Relaxed crystal structures

Ca2FeTaO6 (P21/m), relaxed in r2SCAN+U:
{"group": "P2_1/m", "cell": {"a": 5.433, "b": 7.72, "c": 5.597, "beta": 90.21}, "sites": [["Ca", "2e", 0.0126, 0.25, 0.4364], ["Ca", "2e", 0.493, 0.25, 0.9589], ["Fe", "2a", 0, 0, 0], ["Ta", "2d", 0.5, 0, 0.5], ["O", "2e", 0.5921, 0.25, 0.5283], ["O", "2e", 0.9133, 0.25, 0.0272], ["O", "4f", 0.2084, 0.0456, 0.6971], ["O", "4f", 0.3042, 0.0476, 0.2103]]}

Ba2FeTaO6 (Cmmm), relaxed in r2SCAN+U:
{"group": "Cmmm", "cell": {"a": 16.32, "b": 8.172, "c": 4.036}, "sites": [["Ba", "4j", 0, 0.2313, 0.5], ["Ba", "4f", 0.25, 0.25, 0.5], ["Fe", "4g", 0.1222, 0, 0], ["Ta", "4g", 0.3748, 0, 0], ["O", "2a", 0, 0, 0], ["O", "2b", 0.5, 0, 0], ["O", "4g", 0.2563, 0, 0], ["O", "8p", 0.1243, 0.2586, 0], ["O", "4h", 0.1279, 0, 0.5], ["O", "4h", 0.3782, 0, 0.5]]}

KBiFe2O5 (P2/c), relaxed in r2SCAN+U:
{"group": "P2/c", "cell": {"a": 7.942, "b": 5.991, "c": 5.715, "beta": 94.29}, "sites": [["K", "2f", 0.5, 0.685, 0.25], ["Bi", "2e", 0, 0.6753, 0.25], ["Fe", "4g", 0.272, 0.1655, 0.2415], ["O", "4g", 0.1544, 0.4127, 0.1017], ["O", "4g", 0.224, 0.0773, 0.5415], ["O", "2f", 0.5, 0.2355, 0.25]]}

CsBiFe2O5 (P2/c), relaxed in r2SCAN+U:
{"group": "P2/c", "cell": {"a": 7.847, "b": 6.18, "c": 5.879, "beta": 94.44}, "sites": [["Cs", "2f", 0.5, 0.6789, 0.25], ["Bi", "2e", 0, 0.6626, 0.25], ["Fe", "4g", 0.2635, 0.1531, 0.2265], ["O", "4g", 0.1564, 0.4115, 0.1022], ["O", "4g", 0.2036, 0.0605, 0.5098], ["O", "2f", 0.5, 0.1936, 0.25]]}

KFe2SbO5 (P2/c), relaxed in r2SCAN+U:
{"group": "P2/c", "cell": {"a": 7.985, "b": 5.995, "c": 5.711, "beta": 96.1}, "sites": [["K", "2f", 0.5, 0.6929, 0.25], ["Sb", "2e", 0, 0.6509, 0.25], ["Fe", "4g", 0.2756, 0.1658, 0.2351], ["O", "4g", 0.1432, 0.4186, 0.1055], ["O", "4g", 0.2387, 0.0705, 0.5301], ["O", "2f", 0.5, 0.255, 0.25]]}

RbBiFe2O5 (P2/c), relaxed in r2SCAN+U:
{"group": "P2/c", "cell": {"a": 7.871, "b": 6.071, "c": 5.784, "beta": 94.12}, "sites": [["Rb", "2f", 0.5, 0.6803, 0.25], ["Bi", "2e", 0, 0.6705, 0.25], ["Fe", "4g", 0.267, 0.1593, 0.2346], ["O", "4g", 0.1575, 0.4132, 0.1002], ["O", "4g", 0.2113, 0.0707, 0.5274], ["O", "2f", 0.5, 0.2117, 0.25]]}

KY2FeO5 (Immm), relaxed in r2SCAN+U:
{"group": "Immm", "cell": {"a": 3.789, "b": 5.819, "c": 11.079}, "sites": [["K", "2c", 0.5, 0.5, 0], ["Y", "4j", 0.5, 0, 0.212], ["Fe", "2a", 0, 0, 0], ["O", "8l", 0, 0.2265, 0.1485], ["O", "2b", 0.5, 0, 0]]}
